Relaxed structures: R-3m PdCoO2(01-12) on R-3m CdCN2(11-20)

5 cells of PdCoO2(01-12) on 3 of CdCN2(11-20), with [01-1-1] along [1-100]; the film is strained by +3.6% and −0.2% in the plane and −1.3% along its normal. The learned potential PET-MAD placed the film on the substrate, for up to three pairs of terminations. DFT then relaxed up to 6 Å on each side of the interface, with the rest of the substrate held and the rest of the film rigid, and the same atoms of each slab alone.

The strained slab of R-3m PdCoO2(01-12) alone (25 Co, 50 O and 25 Pd atoms), relaxed in r2SCAN+rVV10:
100
Lattice="-2.3672 5.6427 0 -13.4506 -5.6427 0 0 0 24" pbc="T T F"
O -12.62 -0.088 6.886
O -9.93 1.04 6.886
O -7.24 2.169 6.886
O -4.55 3.297 6.886
O -1.86 4.426 6.886
Pd -10.982 -3.993 7.436
Pd -8.292 -2.865 7.436
Pd -5.602 -1.736 7.436
Co -13.563 -1.611 7.392
Pd -2.912 -0.608 7.436
Co -10.873 -0.483 7.392
Pd -0.222 0.521 7.436
Co -8.183 0.646 7.392
Co -5.493 1.774 7.392
Co -2.803 2.903 7.392
O -11.752 -2.158 7.829
O -9.062 -1.03 7.829
O -6.372 0.099 7.829
O -3.681 1.227 7.829
O -0.991 2.356 7.829
O -13.706 -1.272 9.191
O -11.015 -0.144 9.191
O -8.325 0.985 9.191
O -5.635 2.114 9.191
O -2.945 3.242 9.191
Co -11.924 -1.748 9.666
Co -9.234 -0.619 9.666
Pd -14.453 0.509 9.696
Co -6.544 0.509 9.666
Pd -11.763 1.638 9.696
Co -3.854 1.638 9.666
Pd -9.073 2.766 9.696
Co -1.164 2.766 9.666
Pd -6.383 3.895 9.696
Pd -3.693 5.023 9.696
O -12.834 -3.35 10.177
O -10.144 -2.222 10.177
O -7.454 -1.093 10.177
O -4.764 0.035 10.177
O -2.073 1.164 10.177
O -12.109 -1.309 11.498
O -9.419 -0.18 11.498
O -6.729 0.948 11.498
O -4.038 2.077 11.498
O -1.348 3.205 11.498
Co -13.018 -2.911 11.998
Co -10.328 -1.783 11.998
Co -7.637 -0.654 11.998
Pd -12.859 0.474 11.998
Co -4.947 0.474 11.998
Pd -10.168 1.603 11.998
Co -2.257 1.603 11.998
Pd -7.478 2.731 11.998
Pd -4.788 3.86 11.998
Pd -2.098 4.988 11.998
O -11.239 -3.381 12.5
O -8.549 -2.252 12.5
O -5.859 -1.124 12.5
O -3.169 0.005 12.5
O -0.478 1.133 12.5
O -13.203 -2.47 13.819
O -10.513 -1.341 13.819
O -7.823 -0.213 13.819
O -5.133 0.916 13.819
O -2.443 2.045 13.819
Co -11.425 -2.94 14.33
Co -8.735 -1.812 14.33
Pd -13.952 -0.683 14.298
Co -6.045 -0.683 14.33
Pd -11.262 0.446 14.298
Co -3.355 0.445 14.33
Pd -8.572 1.574 14.298
Co -0.665 1.574 14.33
Pd -5.881 2.703 14.298
Pd -3.191 3.831 14.298
O -12.336 -4.539 14.807
O -9.646 -3.411 14.807
O -6.956 -2.282 14.807
O -4.266 -1.154 14.807
O -1.575 -0.025 14.807
O -11.594 -2.531 16.19
O -8.904 -1.403 16.19
O -6.214 -0.274 16.19
O -3.524 0.854 16.19
O -0.834 1.983 16.19
Co -12.473 -4.21 16.606
Co -9.783 -3.082 16.606
Co -7.093 -1.953 16.606
Co -4.403 -0.825 16.606
Pd -12.366 -0.691 16.563
Co -1.713 0.304 16.606
Pd -9.676 0.438 16.563
Pd -6.986 1.566 16.563
Pd -4.296 2.695 16.563
Pd -1.605 3.823 16.563
O -13.097 1.045 17.117
O -10.407 2.174 17.117
O -7.717 3.302 17.117
O -5.027 4.431 17.117
O -2.337 5.559 17.117
